Relaxed structures from a DFT study of Te on Sb's site at the antiphase boundary on (110) in GaSb (F-43m)

They can include metastable forms, forms that only their symmetry keeps from distorting, and reference structures, such as a clean host or a free molecule. Many lattices were held, and may come from another functional. Learned potentials proposed many of the starting structures, and made any amorphous part.

A periodic cell with the fault and a point defect at one site (64 Ga, 63 Sb and 1 Te atoms, charge +1), relaxed in r2SCAN:
128
Lattice="8.673 -6.1327 0 8.673 6.1327 0 0 0 34.7238" pbc="T T T"
Ga 6.505 -3.015 1.047
Ga 10.844 -3.009 1.05
Sb 4.339 -1.482 1.048
Ga 6.51 3.117 1.048
Sb 8.676 4.65 1.049
Sb 8.674 -1.484 1.051
Sb 13.015 -1.484 1.05
Ga 10.844 3.119 1.051
Ga 8.659 -6.084 3.21
Sb 10.843 -4.573 3.213
Sb 6.497 -4.549 3.221
Ga 4.354 0.048 3.209
Ga 8.682 0.044 3.214
Ga 13.005 0.044 3.213
Sb 6.517 1.582 3.222
Sb 10.844 1.582 3.223
Ga 10.842 -2.94 5.29
Ga 6.499 -2.999 5.37
Sb 4.328 -1.464 5.391
Sb 8.656 -1.458 5.413
Sb 13.029 -1.457 5.412
Ga 6.512 3.133 5.371
Ga 10.843 3.126 5.378
Sb 8.684 4.667 5.39
Te 2.168 1.524 7.512
Sb 6.515 1.516 7.491
Sb 10.843 1.504 7.493
Sb 15.168 1.518 7.492
Ga 4.412 -0.118 7.686
Ga 8.68 -0.054 7.68
Ga 13.004 -0.053 7.68
Ga 8.595 6.012 7.685
Ga 4.317 -1.486 9.695
Ga 8.648 -1.467 9.653
Ga 13.034 -1.467 9.653
Ga 8.692 4.646 9.696
Sb 6.495 -3.034 9.843
Sb 6.514 3.097 9.841
Sb 10.841 3.081 9.846
Sb 10.842 -2.999 9.9
Sb 4.346 -0.067 11.939
Sb 8.68 -0.078 11.931
Sb 13.004 -0.077 11.931
Sb 8.662 6.064 11.941
Ga 2.167 1.434 11.976
Ga 6.515 1.461 11.955
Ga 10.841 1.456 11.965
Ga 15.168 1.461 11.956
Sb 6.501 -3.121 14.106
Sb 10.841 -3.111 14.103
Ga 4.336 -1.587 14.119
Ga 8.667 -1.587 14.116
Ga 13.015 -1.587 14.115
Sb 6.507 3.01 14.106
Sb 10.841 3.014 14.108
Ga 8.672 4.544 14.121
Sb 4.336 -0.053 16.278
Sb 8.672 -0.054 16.277
Sb 13.008 -0.055 16.277
Ga 2.166 1.475 16.276
Ga 6.504 1.476 16.28
Ga 10.84 1.477 16.279
Ga 15.175 1.476 16.28
Sb 8.671 6.079 16.278
Sb 6.502 -3.119 18.438
Sb 10.84 -3.118 18.435
Ga 4.334 -1.589 18.448
Ga 8.671 -1.589 18.447
Ga 13.008 -1.589 18.447
Sb 6.504 3.014 18.439
Sb 10.84 3.013 18.439
Ga 8.672 4.543 18.448
Sb 4.335 -0.048 20.608
Sb 8.672 -0.049 20.607
Sb 13.008 -0.049 20.607
Ga 2.166 1.481 20.607
Ga 6.504 1.482 20.609
Ga 10.84 1.481 20.61
Ga 15.176 1.482 20.609
Sb 8.671 6.084 20.607
Sb 6.504 -3.132 22.78
Sb 10.84 -3.132 22.779
Ga 4.336 -1.608 22.759
Ga 8.672 -1.607 22.759
Ga 13.009 -1.608 22.759
Sb 6.504 3.001 22.78
Sb 10.84 3.001 22.78
Ga 8.672 4.526 22.759
Sb 8.673 -6.095 24.859
Sb 4.337 0.038 24.858
Sb 8.673 0.038 24.859
Sb 13.01 0.038 24.858
Ga 6.504 -4.546 25.043
Ga 10.842 -4.546 25.043
Ga 6.505 1.587 25.043
Ga 10.842 1.587 25.043
Ga 6.505 -3.113 27.008
Ga 10.843 -3.113 27.008
Ga 6.506 3.019 27.008
Ga 10.843 3.02 27.008
Sb 4.337 -1.564 27.193
Sb 8.674 -1.564 27.193
Sb 13.011 -1.564 27.193
Sb 8.674 4.569 27.193
Ga 8.675 -6.053 29.292
Sb 6.507 -4.528 29.271
Sb 10.843 -4.528 29.272
Ga 4.339 0.081 29.292
Ga 8.675 0.079 29.293
Ga 13.011 0.081 29.292
Sb 6.507 1.604 29.271
Sb 10.843 1.604 29.271
Ga 6.507 -3.012 31.442
Ga 10.844 -3.011 31.445
Sb 4.338 -1.481 31.443
Sb 8.675 -1.481 31.444
Sb 13.012 -1.481 31.443
Ga 6.508 3.121 31.442
Ga 10.844 3.12 31.442
Sb 8.676 4.652 31.444
Ga 8.675 -6.077 33.604
Sb 6.507 -4.547 33.611
Sb 10.844 -4.548 33.615
Ga 4.34 0.056 33.603
Ga 8.677 0.055 33.605
Ga 13.012 0.055 33.605
Sb 6.509 1.585 33.611
Sb 10.844 1.587 33.612

A periodic cell with the fault and a point defect at one site (64 Ga, 63 Sb and 1 Te atoms, charge +1), relaxed in r2SCAN:
128
Lattice="8.673 -6.1327 0 8.673 6.1327 0 0 0 34.7238" pbc="T T T"
Ga 6.492 -3.016 1.045
Ga 10.856 -3.016 1.045
Sb 8.674 -1.502 1.044
Ga 6.513 3.112 1.049
Ga 10.835 3.112 1.048
Sb 4.329 -1.483 1.051
Sb 13.019 -1.483 1.051
Sb 8.674 4.651 1.052
Ga 8.674 0.099 3.145
Ga 8.674 -6.102 3.225
Sb 6.515 -4.555 3.213
Sb 10.833 -4.555 3.213
Ga 4.333 0.04 3.217
Ga 13.014 0.039 3.217
Sb 6.489 1.59 3.24
Sb 10.859 1.59 3.239
Ga 6.42 -3.057 5.391
Ga 10.928 -3.057 5.39
Te 8.674 -1.475 5.406
Sb 4.329 -1.44 5.417
Sb 13.02 -1.441 5.417
Ga 6.51 3.142 5.392
Ga 10.839 3.142 5.392
Sb 8.674 4.674 5.415
Sb 2.158 1.498 7.523
Sb 6.492 1.511 7.497
Sb 10.857 1.512 7.497
Sb 15.19 1.498 7.523
Ga 4.336 -0.053 7.699
Ga 13.013 -0.054 7.699
Ga 8.674 6.06 7.693
Ga 8.675 -0.01 7.771
Ga 4.327 -1.473 9.672
Ga 8.674 -1.513 9.687
Ga 13.021 -1.473 9.672
Ga 8.674 4.655 9.675
Sb 6.51 3.098 9.847
Sb 10.838 3.098 9.848
Sb 6.493 -3.03 9.854
Sb 10.855 -3.031 9.854
Sb 4.336 -0.067 11.932
Sb 8.674 -0.064 11.924
Sb 13.012 -0.067 11.932
Sb 8.674 6.068 11.931
Ga 2.169 1.458 11.965
Ga 6.503 1.459 11.958
Ga 10.844 1.459 11.958
Ga 15.178 1.459 11.965
Sb 6.505 -3.113 14.106
Sb 10.842 -3.113 14.106
Ga 4.336 -1.584 14.112
Ga 8.673 -1.583 14.107
Ga 13.011 -1.584 14.112
Sb 6.506 3.018 14.103
Sb 10.841 3.018 14.103
Ga 8.673 4.55 14.112
Sb 4.337 -0.051 16.274
Sb 8.673 -0.051 16.27
Sb 13.01 -0.051 16.274
Ga 2.168 1.479 16.275
Ga 6.505 1.479 16.273
Ga 10.841 1.479 16.273
Ga 15.178 1.479 16.275
Sb 8.673 6.082 16.274
Sb 6.505 -3.117 18.435
Sb 10.842 -3.117 18.435
Ga 4.337 -1.587 18.441
Ga 8.673 -1.588 18.439
Ga 13.01 -1.587 18.441
Sb 6.505 3.015 18.435
Sb 10.842 3.015 18.435
Ga 8.673 4.545 18.441
Sb 4.337 -0.048 20.604
Sb 8.673 -0.048 20.602
Sb 13.01 -0.048 20.604
Ga 2.168 1.482 20.604
Ga 6.505 1.482 20.603
Ga 10.841 1.482 20.603
Ga 15.178 1.482 20.604
Sb 8.673 6.084 20.603
Sb 6.505 -3.132 22.777
Sb 10.842 -3.132 22.777
Ga 4.337 -1.608 22.754
Ga 8.673 -1.607 22.753
Ga 13.01 -1.608 22.754
Sb 6.505 3 22.776
Sb 10.842 3 22.776
Ga 8.673 4.525 22.753
Sb 8.674 -6.095 24.855
Sb 4.337 0.037 24.855
Sb 8.674 0.038 24.856
Sb 13.01 0.037 24.855
Ga 6.505 -4.546 25.038
Ga 10.842 -4.546 25.038
Ga 6.505 1.587 25.038
Ga 10.842 1.587 25.038
Ga 6.505 -3.114 27.003
Ga 10.842 -3.114 27.003
Ga 6.505 3.019 27.003
Ga 10.842 3.019 27.003
Sb 4.337 -1.564 27.19
Sb 8.674 -1.565 27.191
Sb 13.01 -1.564 27.19
Sb 8.674 4.568 27.19
Ga 8.674 -6.055 29.288
Sb 6.506 -4.529 29.268
Sb 10.841 -4.529 29.268
Ga 4.337 0.08 29.288
Ga 8.674 0.079 29.29
Ga 13.01 0.08 29.288
Sb 6.506 1.603 29.268
Sb 10.842 1.603 29.268
Ga 6.505 -3.014 31.438
Ga 10.843 -3.014 31.438
Sb 4.337 -1.483 31.44
Sb 8.674 -1.483 31.445
Sb 13.011 -1.483 31.44
Ga 6.506 3.118 31.439
Ga 10.841 3.118 31.439
Sb 8.674 4.65 31.443
Ga 8.674 -6.08 33.603
Sb 6.505 -4.548 33.609
Sb 10.842 -4.549 33.609
Ga 4.336 0.051 33.6
Ga 8.674 0.057 33.603
Ga 13.012 0.051 33.6
Sb 6.504 1.583 33.612
Sb 10.844 1.583 33.612

A periodic cell with the fault and a point defect at one site (64 Ga, 63 Sb and 1 Te atoms, charge +1), relaxed in r2SCAN:
128
Lattice="8.673 -6.1327 0 8.673 6.1327 0 0 0 34.7238" pbc="T T T"
Ga 10.841 -2.968 0.979
Sb 4.326 -1.488 1.039
Sb 8.684 4.644 1.04
Ga 6.499 -3.026 1.053
Sb 8.656 -1.479 1.065
Sb 13.027 -1.478 1.066
Ga 6.51 3.107 1.053
Ga 10.842 3.096 1.06
Te 10.841 -4.553 3.24
Sb 6.494 -4.533 3.239
Ga 4.42 -0.02 3.235
Ga 8.678 0.043 3.236
Ga 13.005 0.043 3.236
Ga 17.262 -0.02 3.236
Sb 6.516 1.6 3.239
Sb 10.841 1.582 3.238
Ga 6.5 -2.999 5.407
Sb 4.326 -1.468 5.442
Sb 8.658 -1.459 5.417
Sb 13.027 -1.458 5.417
Ga 6.511 3.134 5.407
Ga 10.842 3.121 5.399
Sb 8.685 4.665 5.442
Ga 10.842 -2.946 5.486
Sb 2.169 1.479 7.522
Sb 6.515 1.505 7.51
Sb 10.841 1.502 7.511
Sb 15.169 1.505 7.51
Ga 4.354 -0.05 7.709
Ga 8.68 -0.056 7.703
Ga 13.004 -0.055 7.703
Ga 8.657 6.082 7.708
Ga 4.338 -1.48 9.676
Ga 8.671 -1.479 9.672
Ga 13.013 -1.48 9.671
Ga 8.673 4.654 9.677
Sb 6.504 -3.031 9.849
Sb 10.842 -3.026 9.845
Sb 6.507 3.102 9.849
Sb 10.842 3.105 9.846
Sb 4.338 -0.064 11.93
Sb 8.675 -0.065 11.928
Sb 13.009 -0.065 11.928
Sb 8.673 6.069 11.931
Ga 2.169 1.46 11.955
Ga 6.507 1.46 11.958
Ga 10.842 1.462 11.956
Ga 15.177 1.459 11.958
Sb 6.506 -3.113 14.102
Sb 10.842 -3.112 14.1
Ga 4.337 -1.582 14.109
Ga 8.674 -1.582 14.108
Ga 13.01 -1.582 14.107
Sb 6.506 3.02 14.102
Sb 10.842 3.02 14.102
Ga 8.675 4.55 14.109
Sb 4.338 -0.05 16.272
Sb 8.674 -0.05 16.271
Sb 13.011 -0.05 16.271
Ga 2.17 1.48 16.269
Ga 6.506 1.481 16.27
Ga 10.842 1.48 16.27
Ga 15.179 1.481 16.27
Sb 8.674 6.083 16.271
Sb 6.506 -3.116 18.432
Sb 10.843 -3.116 18.432
Ga 4.338 -1.586 18.438
Ga 8.674 -1.587 18.436
Ga 13.011 -1.586 18.438
Sb 6.506 3.016 18.432
Sb 10.843 3.016 18.432
Ga 8.674 4.546 18.437
Sb 4.338 -0.047 20.601
Sb 8.674 -0.047 20.6
Sb 13.011 -0.047 20.601
Ga 2.169 1.484 20.599
Ga 6.506 1.484 20.599
Ga 10.842 1.484 20.599
Ga 15.179 1.484 20.599
Sb 8.675 6.085 20.6
Ga 4.338 -1.607 22.75
Ga 8.674 -1.606 22.749
Ga 13.011 -1.606 22.75
Ga 8.674 4.526 22.749
Sb 6.506 -3.131 22.773
Sb 10.842 -3.131 22.774
Sb 6.506 3.002 22.773
Sb 10.842 3.002 22.773
Sb 8.674 -6.094 24.852
Sb 4.338 0.038 24.852
Sb 8.674 0.038 24.852
Sb 13.011 0.039 24.852
Ga 6.506 -4.545 25.034
Ga 10.842 -4.545 25.035
Ga 6.506 1.588 25.034
Ga 10.842 1.588 25.034
Ga 6.505 -3.113 26.999
Ga 10.842 -3.113 27.001
Ga 6.505 3.02 26.998
Ga 10.842 3.019 26.999
Sb 4.337 -1.564 27.187
Sb 8.674 -1.564 27.187
Sb 13.01 -1.563 27.187
Sb 8.674 4.569 27.186
Ga 8.673 -6.055 29.284
Sb 6.505 -4.53 29.265
Sb 10.841 -4.53 29.268
Ga 4.337 0.079 29.284
Ga 8.674 0.078 29.285
Ga 13.009 0.079 29.285
Sb 6.506 1.603 29.264
Sb 10.841 1.604 29.266
Ga 6.503 -3.018 31.436
Ga 10.841 -3.011 31.437
Sb 4.337 -1.484 31.437
Sb 8.671 -1.485 31.44
Sb 13.012 -1.485 31.439
Ga 6.507 3.115 31.435
Ga 10.841 3.117 31.438
Sb 8.673 4.649 31.438
Ga 8.66 -6.082 33.597
Sb 6.496 -4.55 33.611
Sb 10.842 -4.568 33.603
Ga 8.68 0.045 33.601
Ga 13.003 0.045 33.6
Ga 4.35 0.051 33.596
Sb 6.514 1.584 33.611
Sb 10.841 1.583 33.61

A periodic cell with the fault and a point defect at one site (64 Ga, 63 Sb and 1 Te atoms, charge +1), relaxed in r2SCAN:
128
Lattice="8.673 -6.1327 0 8.673 6.1327 0 0 0 34.7238" pbc="T T T"
Ga 6.421 -3.085 1.07
Ga 10.925 -3.083 1.07
Sb 4.327 -1.464 1.066
Te 8.673 -1.487 1.065
Sb 13.021 -1.464 1.066
Ga 6.509 3.112 1.07
Ga 10.838 3.112 1.07
Sb 8.673 4.649 1.066
Ga 8.674 -6.106 3.246
Sb 6.489 1.588 3.239
Sb 10.86 1.588 3.24
Sb 6.516 -4.556 3.265
Sb 10.831 -4.556 3.265
Ga 4.332 0.039 3.253
Ga 13.016 0.039 3.254
Ga 8.674 0.096 3.328
Ga 6.492 -2.992 5.416
Ga 10.857 -2.992 5.416
Sb 4.328 -1.463 5.43
Sb 8.675 -1.485 5.438
Sb 13.02 -1.463 5.431
Ga 6.513 3.136 5.412
Ga 10.836 3.137 5.412
Sb 8.674 4.669 5.431
Sb 2.169 1.503 7.513
Sb 6.505 1.501 7.511
Sb 10.844 1.501 7.51
Sb 15.179 1.503 7.513
Ga 4.336 -0.049 7.702
Ga 8.675 -0.045 7.7
Ga 13.013 -0.049 7.702
Ga 8.674 6.084 7.701
Ga 4.336 -1.478 9.669
Ga 8.674 -1.479 9.666
Ga 13.011 -1.478 9.669
Ga 8.674 4.656 9.669
Sb 6.505 -3.027 9.848
Sb 10.843 -3.027 9.847
Sb 6.506 3.105 9.846
Sb 10.842 3.105 9.846
Sb 4.337 -0.064 11.926
Sb 8.674 -0.063 11.924
Sb 13.01 -0.063 11.926
Sb 8.674 6.069 11.927
Ga 2.169 1.461 11.953
Ga 6.505 1.461 11.952
Ga 10.842 1.461 11.952
Ga 15.178 1.461 11.953
Sb 6.505 -3.112 14.099
Sb 10.842 -3.112 14.099
Ga 4.337 -1.582 14.104
Ga 8.673 -1.582 14.102
Ga 13.01 -1.582 14.104
Sb 6.505 3.02 14.099
Sb 10.842 3.02 14.099
Ga 8.673 4.551 14.103
Sb 4.337 -0.049 16.268
Sb 8.673 -0.049 16.266
Sb 13.01 -0.049 16.268
Ga 2.168 1.481 16.265
Ga 6.505 1.481 16.265
Ga 10.841 1.481 16.265
Ga 15.178 1.481 16.265
Sb 8.673 6.084 16.267
Sb 6.505 -3.115 18.428
Sb 10.841 -3.115 18.428
Ga 4.337 -1.585 18.433
Ga 8.673 -1.586 18.431
Ga 13.01 -1.585 18.433
Sb 6.505 3.017 18.428
Sb 10.841 3.017 18.428
Ga 8.673 4.547 18.432
Sb 4.337 -0.045 20.597
Sb 8.673 -0.046 20.596
Sb 13.01 -0.045 20.597
Ga 2.168 1.485 20.594
Ga 6.505 1.485 20.594
Ga 10.841 1.485 20.594
Ga 15.178 1.485 20.594
Sb 8.673 6.087 20.596
Ga 4.337 -1.604 22.745
Ga 8.673 -1.605 22.744
Ga 13.01 -1.604 22.745
Ga 8.673 4.528 22.743
Sb 6.505 -3.129 22.769
Sb 10.842 -3.129 22.769
Sb 6.505 3.004 22.769
Sb 10.842 3.004 22.769
Sb 8.673 -6.093 24.848
Sb 4.337 0.04 24.848
Sb 13.01 0.041 24.848
Sb 8.673 0.04 24.85
Ga 6.505 -4.543 25.028
Ga 10.841 -4.544 25.028
Ga 6.505 1.589 25.028
Ga 10.841 1.589 25.028
Ga 6.504 -3.113 26.993
Ga 10.842 -3.113 26.993
Ga 6.505 3.02 26.994
Ga 10.841 3.02 26.994
Sb 4.336 -1.563 27.183
Sb 8.673 -1.564 27.185
Sb 13.01 -1.563 27.183
Sb 8.673 4.571 27.184
Ga 8.673 -6.055 29.283
Sb 6.505 -4.529 29.26
Sb 10.842 -4.53 29.26
Ga 4.335 0.076 29.28
Ga 8.673 0.081 29.282
Ga 13.012 0.076 29.28
Sb 6.504 1.601 29.262
Sb 10.843 1.601 29.262
Ga 6.492 -3.017 31.431
Ga 10.856 -3.018 31.431
Sb 4.328 -1.484 31.438
Sb 8.674 -1.503 31.431
Sb 13.02 -1.484 31.438
Ga 6.513 3.109 31.434
Ga 10.835 3.109 31.434
Sb 8.674 4.649 31.438
Ga 8.674 0.1 33.531
Ga 8.674 -6.104 33.613
Sb 6.516 -4.555 33.599
Sb 10.831 -4.554 33.6
Ga 4.332 0.041 33.604
Ga 13.016 0.041 33.603
Sb 6.489 1.589 33.624
Sb 10.86 1.589 33.624
